Relaxed structures from a DFT study of one added water molecule (whole or as two hydroxyls) in amorphous In-Ga-Zn oxide (In:Ga:Zn = 4:2:3)

They can include metastable forms and reference structures, such as a clean host or a free molecule. Learned potentials proposed many of the starting structures, and made any amorphous part.

A periodic cell (Ga16H2In32O97Zn24), relaxed in r2SCAN:
171
Lattice="12.9054 0 0 0 12.9054 0 0 0 12.9054" pbc="T T T"
Zn 9.193 3.682 0.021
O 9.383 1.646 0.132
O 11.173 4.003 0.065
Ga 11.43 5.841 0.07
O 11.198 8.906 0.119
O 2.014 12.239 0.127
O 0.285 6.502 0.44
O 8.625 10.476 0.367
O 2.529 4.279 0.626
In 9.02 8.288 0.714
In 6.364 10.414 0.73
O 6.606 1.003 0.885
In 11.23 1.159 0.945
O 5.128 6.231 0.927
In 0.289 8.659 0.901
O 9.983 6.453 1.079
O 6.959 8.378 1.111
O 0.435 1.24 1.179
Zn 6.269 2.919 1.16
O 3.371 1.791 1.395
O 2.335 8.976 1.398
In 10.622 10.633 1.381
O 4.534 11.769 1.449
Zn 8.313 0.491 1.537
Zn 1.561 2.87 1.498
O 7.964 3.859 1.522
Ga 3.062 12.878 1.466
Zn 3.884 5 1.897
O 10.016 12.533 2.031
O 12.621 10.351 2.114
Zn 0.841 6.041 2.49
In 6.269 6.988 2.486
O 5.229 3.75 2.619
O 9.64 9.123 2.626
O 6.977 11.243 2.612
O 12.016 5.335 2.742
O 2.71 6.17 2.908
O 11.448 1.772 3.084
Ga 8.434 3.277 3.136
Zn 2.485 8.29 3.131
Ga 5.376 11.992 3.106
Zn 4.204 2.108 3.184
In 10.127 6.219 3.168
O 2.386 12.813 3.226
In 0.566 0.962 3.445
O 8.513 1.413 3.387
O 1.096 3.085 3.382
O 8.079 6.465 3.409
O 0.49 7.873 3.386
In 8.114 9.896 3.779
O 5.469 0.741 3.865
In 11.917 3.653 3.906
Ga 12.894 10.488 3.899
In 10.214 0.218 4.034
O 9.815 4.159 3.997
O 6.34 8.632 3.963
O 4.311 10.942 4.185
O 12.261 12.229 4.21
O 5.439 5.996 4.38
O 7.252 3.386 4.624
Zn 7.036 1.369 4.703
Ga 5.471 4.124 4.689
Zn 3.482 6.293 4.748
O 3.865 3.14 4.793
Ga 2.86 11.914 4.806
Ga 12.414 7.777 4.94
O 3.238 8.249 4.911
O 9.05 11.501 4.899
O 11.741 9.505 4.95
O 10.95 6.674 5.116
O 1.445 10.689 5.14
In 7.279 7.112 5.225
In 5.007 9.36 5.392
O 1.138 1.184 5.504
In 1.88 3.383 5.474
Zn 8.848 4.034 5.744
O 8.525 8.825 5.733
O 12.716 3.849 5.797
O 10.774 0.693 5.984
O 2.386 5.397 5.998
In 10.177 10.13 6.22
In 12.626 12.605 6.314
O 8.335 5.745 6.449
O 6.372 10.832 6.395
O 3.457 12.634 6.373
O 0.5 7.737 6.544
Zn 7.848 12.089 6.457
O 7.868 1.167 6.641
O 5.771 4.117 6.634
In 2.142 9.118 6.642
In 10.041 6.747 7.037
O 6.255 7.697 6.992
O 9.977 3.223 7.051
O 3.991 9.807 7.146
Zn 2.357 1.052 7.211
Ga 9.716 1.435 7.247
Ga 1.519 6.265 7.347
Zn 4.751 11.603 7.349
Zn 6.835 2.628 7.543
O 11.612 11.104 7.452
O 2.519 3.011 7.581
In 11.918 3.809 7.685
O 10.521 8.561 7.667
In 7.384 9.404 7.654
O 8.82 10.989 7.774
Zn 4.247 3.796 7.902
In 6.689 5.707 7.923
O 0.696 0.132 8.052
O 2.611 7.353 8.319
O 0.512 5.188 8.4
In 12.275 9.26 8.463
O 1.338 9.986 8.481
O 10.84 5.518 8.564
H 4.365 8.877 8.613
O 10.333 0.753 8.844
O 7.707 3.937 8.807
O 5.388 2.278 8.851
Zn 10.273 11.561 9.009
O 5.09 5.124 9.112
O 8.161 6.756 9.125
O 5.265 12.003 9.136
O 2.877 0.864 9.229
O 12.637 2.644 9.29
Zn 12.282 0.728 9.444
In 1.922 11.879 9.385
Ga 4.665 0.743 9.62
In 1.781 2.913 9.62
O 4.479 8.642 9.562
Zn 4.185 6.66 9.733
Ga 12.326 6.017 9.779
O 0.053 7.736 9.807
O 7.103 9.53 9.759
In 9.238 5.074 9.986
In 2.112 8.641 10.08
O 11.209 10.008 10.141
In 6.464 3.379 10.435
Zn 5.088 10.419 10.423
O 10.182 3.268 10.479
Ga 7.396 7.794 10.458
O 3.054 10.647 10.606
O 3 4.189 10.695
O 0.362 12.392 10.698
O 7.392 1.492 10.841
O 9.634 12.126 10.835
In 9.472 1.303 10.864
O 0.118 4.732 11.017
Zn 10.845 8.336 11.126
O 10.895 6.344 11.16
O 6.013 6.922 11.237
In 8.354 10.599 11.198
Ga 11.858 3.285 11.3
O 3.002 7.119 11.377
O 4.692 1.048 11.453
O 8.82 8.418 11.469
Zn 12.483 10.715 11.461
O 1.708 2.031 11.626
O 7.969 4.644 11.644
O 11.903 1.485 11.749
O 6.514 11.572 11.801
O 0.995 9.475 11.92
Ga 6.361 0.505 12.046
In 1.83 5.502 11.98
H 10.774 12.056 12.086
Ga 0.772 0.576 12.224
In 3.589 2.747 12.241
O 5.516 3.634 12.336
Zn 6.385 5.452 12.481
Zn 4.642 7.662 12.494
O 4.779 9.564 12.474
In 2.825 10.328 12.742
O 11.498 11.91 12.758

A periodic cell (Ga16H2In32O97Zn24), relaxed in HSE06:
171
Lattice="12.9054 0 0 0 12.9054 0 0 0 12.9054" pbc="T T T"
Zn 9.203 3.678 0.026
O 9.425 1.644 0.127
O 11.167 4.038 0.053
Ga 11.423 5.87 0.054
O 11.191 8.928 0.117
O 2.025 12.232 0.135
O 0.275 6.515 0.438
O 8.61 10.488 0.365
O 2.528 4.281 0.613
In 9.017 8.308 0.725
In 6.351 10.405 0.742
O 6.63 1.013 0.875
In 11.254 1.138 0.946
O 5.151 6.244 0.942
In 0.27 8.671 0.9
O 10.003 6.49 1.097
O 6.967 8.387 1.134
O 0.444 1.23 1.183
Zn 6.276 2.93 1.158
O 3.376 1.791 1.396
O 2.299 8.997 1.399
In 10.61 10.643 1.379
Zn 8.342 0.525 1.529
Zn 1.583 2.861 1.514
O 7.985 3.838 1.535
O 4.546 11.795 1.46
Ga 3.065 12.879 1.471
Zn 3.889 5.015 1.888
O 10.037 12.543 2.036
O 12.594 10.352 2.119
Zn 0.825 6.051 2.468
In 6.291 6.99 2.497
O 5.229 3.748 2.617
O 9.626 9.164 2.615
O 6.959 11.213 2.623
O 12.016 5.309 2.764
O 2.701 6.166 2.906
O 11.467 1.764 3.09
Zn 2.462 8.274 3.123
Ga 5.383 12.001 3.11
Zn 4.22 2.11 3.193
Ga 8.447 3.269 3.151
In 10.134 6.186 3.17
O 2.384 12.819 3.231
O 8.531 1.411 3.396
O 1.106 3.068 3.396
O 8.096 6.476 3.423
O 0.471 7.865 3.369
In 0.572 0.961 3.462
In 8.113 9.898 3.784
O 5.484 0.743 3.875
In 11.932 3.636 3.917
Ga 12.881 10.495 3.899
In 10.224 0.214 4.034
O 9.828 4.145 4.006
O 6.347 8.621 3.979
O 4.319 10.952 4.184
O 12.269 12.235 4.232
O 5.453 5.992 4.38
O 7.262 3.387 4.625
Zn 7.052 1.377 4.708
Ga 5.48 4.128 4.694
Zn 3.482 6.293 4.742
O 3.867 3.157 4.793
Ga 2.855 11.899 4.796
Ga 12.412 7.78 4.929
O 3.247 8.249 4.897
O 11.738 9.504 4.944
O 9.058 11.5 4.895
O 10.951 6.676 5.11
O 1.459 10.658 5.101
In 7.294 7.116 5.235
In 5.002 9.367 5.369
O 1.121 1.186 5.517
In 1.89 3.386 5.486
O 8.519 8.84 5.724
O 12.726 3.834 5.802
Zn 8.862 4.043 5.752
O 10.759 0.699 5.982
O 2.404 5.39 6.013
In 10.177 10.117 6.211
In 12.598 12.631 6.329
O 6.366 10.826 6.401
O 3.436 12.607 6.369
O 8.352 5.755 6.46
O 0.533 7.736 6.503
Zn 7.861 12.072 6.456
O 5.792 4.104 6.636
In 2.139 9.128 6.617
O 7.871 1.159 6.656
In 10.067 6.732 7.033
O 6.295 7.681 7.008
O 9.994 3.22 7.058
O 3.991 9.78 7.122
Zn 2.345 1.034 7.204
Ga 9.715 1.439 7.255
Ga 1.52 6.276 7.336
Zn 4.739 11.582 7.345
O 11.601 11.105 7.431
Zn 6.821 2.616 7.558
O 2.531 2.995 7.585
O 10.556 8.544 7.632
In 7.372 9.405 7.647
In 11.931 3.815 7.686
O 8.822 10.962 7.762
Zn 4.255 3.808 7.9
In 6.703 5.7 7.934
O 0.682 0.118 8.059
O 2.594 7.355 8.333
O 0.481 5.224 8.377
In 12.269 9.283 8.461
O 1.332 9.986 8.462
O 10.828 5.508 8.567
H 4.349 8.9 8.609
O 10.336 0.749 8.848
O 7.696 3.925 8.824
O 5.388 2.276 8.881
Zn 10.252 11.556 9.002
O 5.074 5.163 9.074
O 5.231 11.998 9.139
O 2.868 0.84 9.228
O 8.163 6.727 9.154
O 12.663 2.658 9.278
In 1.899 11.87 9.389
Zn 12.287 0.75 9.459
Ga 4.653 0.739 9.627
In 1.803 2.867 9.619
O 4.472 8.661 9.552
Zn 4.141 6.683 9.674
O 7.127 9.523 9.748
Ga 12.316 6.033 9.771
O 0.04 7.751 9.784
In 9.236 5.054 9.986
In 2.081 8.639 10.076
O 11.207 10.018 10.127
Zn 5.058 10.42 10.43
In 6.496 3.335 10.456
O 10.187 3.255 10.48
Ga 7.406 7.796 10.458
O 3.015 10.629 10.605
O 2.983 4.168 10.69
O 0.364 12.399 10.711
O 9.606 12.12 10.829
In 9.481 1.293 10.87
O 7.409 1.466 10.858
O 0.107 4.755 11.014
Zn 10.823 8.354 11.128
O 10.89 6.361 11.151
O 6.027 6.941 11.248
In 8.328 10.603 11.21
Ga 11.855 3.303 11.31
O 2.98 7.114 11.363
O 4.703 1.059 11.453
O 8.809 8.433 11.486
Zn 12.466 10.725 11.464
O 1.742 2.011 11.622
O 7.972 4.621 11.64
O 11.933 1.508 11.757
O 6.494 11.559 11.813
O 0.973 9.474 11.919
In 1.829 5.49 11.963
Ga 6.356 0.49 12.055
H 10.743 12.053 12.082
Ga 0.793 0.579 12.23
In 3.595 2.755 12.24
O 5.519 3.634 12.323
Zn 6.378 5.456 12.457
Zn 4.637 7.66 12.473
O 4.752 9.57 12.5
In 2.796 10.317 12.737
O 11.466 11.918 12.749

A periodic cell (Ga16H2In32O97Zn24), relaxed in r2SCAN:
171
Lattice="12.9054 0 0 0 12.9054 0 0 0 12.9054" pbc="T T T"
O 11.144 4.044 0.044
Ga 11.37 5.872 0.044
O 11.21 8.988 0.039
O 2.118 12.276 0.005
O 9.392 1.65 0.101
O 11.956 12.068 0.067
O 8.654 10.536 0.345
O 0.232 6.525 0.438
O 2.545 4.294 0.601
In 9.074 8.382 0.731
In 6.375 10.458 0.717
O 6.602 1.048 0.848
In 0.302 8.685 0.766
In 11.247 1.064 0.866
O 5.169 6.276 0.882
O 0.48 1.331 1.137
Zn 6.26 2.968 1.105
O 10.008 6.532 1.111
O 7.004 8.444 1.127
O 3.439 1.825 1.332
O 2.355 8.927 1.285
In 10.743 10.745 1.272
Ga 3.128 0.003 1.363
O 4.583 11.775 1.405
Zn 8.308 0.524 1.49
Zn 1.596 2.892 1.494
O 7.963 3.887 1.487
Zn 3.913 5.051 1.842
O 9.965 12.532 1.992
O 12.665 10.221 2.112
Zn 0.839 6.073 2.545
In 6.316 7.013 2.451
O 5.238 3.8 2.587
O 9.722 9.229 2.603
O 6.949 11.247 2.632
O 12.04 5.332 2.776
O 2.728 6.19 2.868
O 11.455 1.749 3.024
Zn 2.485 8.309 3.043
Zn 4.229 2.145 3.13
Ga 8.451 3.282 3.088
Ga 5.349 12.021 3.094
O 2.408 12.843 3.082
In 10.151 6.226 3.192
In 0.556 0.919 3.319
O 8.524 1.428 3.352
O 1.131 3.056 3.389
O 8.105 6.529 3.429
O 0.55 7.849 3.486
In 8.143 9.901 3.728
O 5.475 0.784 3.823
In 11.93 3.606 3.872
Ga 12.875 10.445 3.87
In 10.215 0.208 3.984
O 9.832 4.161 3.957
O 6.335 8.659 3.956
O 12.227 12.189 4.097
O 4.212 11.083 4.197
O 5.44 6.029 4.357
O 7.262 3.407 4.573
Ga 5.495 4.154 4.647
Zn 7.049 1.385 4.66
Zn 3.486 6.357 4.71
O 3.902 3.149 4.77
O 3.232 8.324 4.835
Ga 2.777 12.194 4.812
O 9.063 11.494 4.877
Ga 12.449 7.737 5.006
O 11.803 9.477 5.013
O 1.402 10.832 5.13
O 10.987 6.636 5.166
In 7.227 7.133 5.24
O 1.348 0.887 5.344
In 4.97 9.484 5.285
In 1.936 3.411 5.428
Zn 8.845 4.059 5.696
O 8.52 8.81 5.727
O 12.766 3.641 5.768
O 10.852 0.693 5.913
O 2.397 5.439 5.96
In 10.179 10.116 6.195
In 12.675 12.526 6.222
O 8.31 5.748 6.424
O 6.364 10.815 6.373
Zn 7.852 12.082 6.407
O 3.553 12.684 6.404
In 2.07 9.299 6.456
O 7.914 1.157 6.568
O 5.806 4.125 6.599
O 0.604 7.763 6.585
O 9.992 3.224 6.966
In 9.988 6.754 7.058
O 6.263 7.664 7.075
O 3.954 9.787 7.103
Zn 2.38 1.047 7.214
Ga 9.773 1.428 7.163
Zn 4.784 11.599 7.337
Ga 1.576 6.279 7.36
O 11.623 11.103 7.419
Zn 6.923 2.614 7.5
O 2.531 3.003 7.547
In 11.918 3.804 7.631
O 10.548 8.558 7.646
In 7.398 9.401 7.638
O 8.82 10.983 7.717
Zn 4.323 3.65 7.806
In 6.69 5.685 7.945
O 0.738 0.106 7.965
O 0.478 5.201 8.321
H 4.282 9.142 8.349
O 1.376 9.93 8.422
O 10.829 5.498 8.538
In 12.284 9.281 8.458
O 2.68 7.075 8.578
O 10.369 0.774 8.768
O 5.447 2.197 8.752
O 7.744 3.923 8.762
Zn 10.268 11.584 8.941
O 8.207 6.745 9.105
O 5.298 11.986 9.122
O 2.889 0.848 9.224
O 12.647 2.635 9.207
O 5.159 4.937 9.164
H 5.054 8.037 9.207
O 4.524 8.834 9.32
Zn 12.297 0.723 9.35
In 1.92 11.846 9.359
Ga 4.685 0.725 9.577
In 1.761 2.844 9.606
Ga 12.312 6.002 9.726
O 7.137 9.513 9.748
Zn 3.683 5.922 9.83
O 0.034 7.722 9.783
In 9.247 5.051 9.965
In 2.074 8.58 10.072
O 11.203 10.02 10.11
In 6.468 3.366 10.383
O 10.184 3.263 10.454
Ga 7.478 7.788 10.457
Zn 5.156 10.512 10.478
O 3.086 10.574 10.517
O 0.354 12.41 10.598
O 2.903 4.256 10.657
O 9.586 12.124 10.689
In 9.535 1.268 10.845
O 7.436 1.52 10.816
O 0.103 4.729 10.973
O 10.886 6.356 11.132
Zn 10.863 8.345 11.073
O 6.025 6.969 11.153
In 8.388 10.61 11.184
Ga 11.837 3.305 11.303
O 4.73 1.085 11.395
O 2.981 7.076 11.399
O 8.858 8.431 11.482
Zn 12.318 10.865 11.479
O 1.7 1.997 11.593
O 7.955 4.647 11.607
O 11.885 1.512 11.681
O 0.968 9.536 11.818
O 6.527 11.601 11.778
Ga 6.398 0.542 12.007
In 1.71 5.53 12.068
Ga 0.691 0.499 12.227
In 3.57 2.736 12.209
O 5.477 3.67 12.279
Zn 6.375 5.484 12.401
Zn 4.651 7.677 12.407
O 4.801 9.586 12.408
In 2.818 10.332 12.661
Zn 9.175 3.652 12.882

A periodic cell (Ga16H2In32O97Zn24), relaxed in HSE06:
171
Lattice="12.9054 0 0 0 12.9054 0 0 0 12.9054" pbc="T T T"
O 11.133 4.08 0.042
Ga 11.359 5.904 0.036
O 11.197 8.998 0.038
O 2.122 12.269 0.006
O 9.434 1.646 0.086
O 11.925 12.057 0.063
O 8.63 10.547 0.339
O 0.225 6.537 0.435
O 2.537 4.299 0.597
In 9.064 8.401 0.741
In 6.36 10.46 0.726
O 6.625 1.059 0.832
In 0.282 8.698 0.759
In 11.27 1.04 0.861
O 5.193 6.288 0.908
O 0.49 1.317 1.141
Zn 6.264 2.976 1.106
O 10.023 6.567 1.132
O 7.003 8.456 1.146
O 3.444 1.827 1.329
O 2.32 8.949 1.281
In 10.726 10.749 1.27
Ga 3.125 0.006 1.363
O 4.592 11.803 1.41
Zn 8.336 0.559 1.477
Zn 1.617 2.878 1.514
O 7.979 3.866 1.499
Zn 3.918 5.064 1.841
O 9.977 12.541 1.993
O 12.634 10.211 2.112
Zn 0.824 6.088 2.529
In 6.337 7.025 2.468
O 5.237 3.798 2.589
O 9.697 9.271 2.589
O 6.918 11.216 2.647
O 12.042 5.309 2.796
O 2.721 6.19 2.872
O 11.476 1.742 3.029
Zn 2.464 8.302 3.033
Zn 4.239 2.147 3.141
Ga 8.463 3.278 3.101
Ga 5.343 12.035 3.097
O 2.411 12.857 3.081
In 10.156 6.196 3.196
In 0.559 0.91 3.329
O 8.543 1.429 3.359
O 1.145 3.035 3.409
O 8.12 6.54 3.444
O 0.535 7.846 3.479
In 8.134 9.906 3.734
O 5.491 0.79 3.828
In 11.948 3.589 3.879
Ga 12.856 10.441 3.864
In 10.224 0.202 3.981
O 9.846 4.148 3.962
O 6.337 8.65 3.978
O 12.223 12.184 4.098
O 4.204 11.103 4.194
O 5.458 6.027 4.364
O 7.273 3.41 4.577
Zn 7.067 1.393 4.661
Ga 5.507 4.159 4.652
Zn 3.496 6.375 4.707
O 3.904 3.173 4.773
O 3.238 8.337 4.817
Ga 2.752 12.193 4.814
O 9.067 11.492 4.873
Ga 12.447 7.74 5.002
O 11.789 9.47 5.001
O 1.399 10.806 5.102
O 10.99 6.636 5.161
O 1.332 0.829 5.343
In 7.239 7.137 5.255
In 4.958 9.508 5.257
In 1.954 3.454 5.436
Zn 8.863 4.066 5.702
O 8.507 8.827 5.717
O 12.787 3.639 5.767
O 10.849 0.686 5.908
O 2.422 5.457 5.981
In 10.173 10.098 6.186
In 12.656 12.516 6.222
O 8.33 5.756 6.433
In 2.069 9.306 6.44
O 6.356 10.81 6.38
Zn 7.863 12.065 6.405
O 3.54 12.673 6.402
O 7.925 1.149 6.578
O 5.827 4.114 6.605
O 0.627 7.767 6.557
O 10.021 3.216 6.962
In 10.019 6.731 7.057
O 6.305 7.638 7.102
O 3.949 9.772 7.076
Zn 2.358 1.034 7.205
Ga 9.784 1.426 7.163
Zn 4.771 11.587 7.334
Ga 1.577 6.298 7.364
O 11.61 11.09 7.396
Zn 6.916 2.593 7.517
O 2.54 2.992 7.542
In 11.939 3.805 7.627
O 10.57 8.536 7.618
In 7.387 9.4 7.63
O 8.82 10.955 7.705
Zn 4.336 3.648 7.808
O 0.727 0.075 7.961
In 6.709 5.668 7.955
O 0.452 5.233 8.3
H 4.283 9.146 8.337
O 1.363 9.924 8.409
O 10.821 5.48 8.545
In 12.274 9.295 8.454
O 2.667 7.077 8.601
O 10.377 0.768 8.768
O 5.442 2.192 8.77
O 7.746 3.905 8.772
Zn 10.246 11.576 8.934
O 8.206 6.708 9.141
O 5.258 11.985 9.128
O 2.872 0.831 9.222
O 12.684 2.637 9.178
O 5.169 4.941 9.165
H 5.091 8.067 9.163
Zn 12.309 0.737 9.347
O 4.544 8.843 9.293
In 1.903 11.832 9.356
Ga 4.665 0.725 9.583
In 1.782 2.822 9.606
Ga 12.3 6.009 9.723
O 7.158 9.501 9.737
Zn 3.686 5.922 9.836
O 0.018 7.729 9.761
In 9.247 5.024 9.967
In 2.043 8.568 10.071
O 11.203 10.034 10.096
In 6.472 3.356 10.388
O 10.194 3.247 10.46
Ga 7.485 7.785 10.46
O 3.053 10.543 10.508
Zn 5.127 10.512 10.482
O 0.365 12.422 10.605
O 2.891 4.253 10.652
O 9.531 12.126 10.665
In 9.527 1.261 10.84
O 7.438 1.521 10.827
O 0.094 4.74 10.972
O 10.883 6.37 11.128
Zn 10.841 8.365 11.075
O 6.033 6.984 11.175
In 8.357 10.615 11.192
Ga 11.831 3.321 11.331
O 4.732 1.102 11.393
O 2.962 7.072 11.408
O 8.844 8.444 11.497
Zn 12.318 10.876 11.474
O 1.737 1.996 11.59
O 7.956 4.629 11.603
O 11.927 1.533 11.697
O 0.95 9.529 11.813
O 6.504 11.598 11.785
Ga 6.389 0.54 12.005
In 1.701 5.524 12.064
Ga 0.719 0.52 12.22
In 3.578 2.752 12.216
O 5.477 3.676 12.271
Zn 6.376 5.488 12.394
Zn 4.648 7.68 12.413
O 4.776 9.596 12.428
In 2.79 10.323 12.649
Zn 9.178 3.645 12.885
